Relaxed crystal structures

Sb(SH)S (Pnma), relaxed in r2SCAN+rVV10:
{"group": "Pnma", "cell": {"a": 8.409, "b": 3.913, "c": 9.829}, "sites": [["Sb", "4c", 0.1028, 0.25, 0.1463], ["H", "4c", 0.4063, 0.25, 0.8984], ["S", "4c", 0.0278, 0.25, 0.6917], ["S", "4c", 0.3361, 0.25, 0.4558]]}

MgSb2Se4 (Cmc21), relaxed in r2SCAN+rVV10:
{"group": "Cmc2_1", "cell": {"a": 3.965, "b": 13.313, "c": 14.28}, "sites": [["Mg", "4a", 0, 0.1221, 0], ["Sb", "4a", 0, 0.1754, 0.377], ["Sb", "4a", 0, 0.4173, 0.1305], ["Se", "4a", 0, 0.0476, 0.1749], ["Se", "4a", 0, 0.1968, 0.8242], ["Se", "4a", 0, 0.2452, 0.5477], ["Se", "4a", 0, 0.4857, 0.9593]]}

Sb3AsS6 (Pmc21), relaxed in r2SCAN+rVV10:
{"group": "Pmc2_1", "cell": {"a": 3.766, "b": 11.061, "c": 11.528}, "sites": [["Sb", "2a", 0, 0.0827, 0], ["Sb", "2a", 0, 0.2861, 0.3198], ["Sb", "2b", 0.5, 0.2232, 0.6129], ["As", "2b", 0.5, 0.4296, 0.9162], ["S", "2a", 0, 0.0628, 0.6706], ["S", "2a", 0, 0.3148, 0.8452], ["S", "2a", 0, 0.3834, 0.512], ["S", "2b", 0.5, 0.1324, 0.4167], ["S", "2b", 0.5, 0.1965, 0.0947], ["S", "2b", 0.5, 0.4495, 0.257]]}

Sb4S5Cl2 (Pnma), relaxed in r2SCAN+rVV10:
{"group": "Pnma", "cell": {"a": 10.712, "b": 9.508, "c": 11.179}, "sites": [["Sb", "4c", 0.0479, 0.25, 0.0559], ["Sb", "4c", 0.4513, 0.25, 0.0081], ["Sb", "8d", 0.2244, 0.0367, 0.6744], ["S", "4c", 0.1809, 0.25, 0.5365], ["S", "8d", 0.0111, 0.5559, 0.6537], ["S", "8d", 0.1788, 0.0504, 0.9889], ["Cl", "4c", 0.222, 0.25, 0.24], ["Cl", "4c", 0.4831, 0.25, 0.6652]]}

Sb4Se3SI4 (Pm), relaxed in r2SCAN+rVV10:
{"group": "Pm", "cell": {"a": 8.787, "b": 4.126, "c": 10.445, "beta": 90.4}, "sites": [["Sb", "1a", 0, 0, 0], ["Sb", "1a", 0.4986, 0, 0.7513], ["Sb", "1b", 0.2316, 0.5, 0.2619], ["Sb", "1b", 0.729, 0.5, 0.5019], ["Se", "1a", 0.2802, 0, 0.0848], ["Se", "1a", 0.7819, 0, 0.6773], ["Se", "1b", 0.9498, 0.5, 0.1767], ["S", "1b", 0.4647, 0.5, 0.586], ["I", "1a", 0.1043, 0, 0.4596], ["I", "1a", 0.5965, 0, 0.3049], ["I", "1b", 0.1334, 0.5, 0.803], ["I", "1b", 0.6232, 0.5, 0.9516]]}
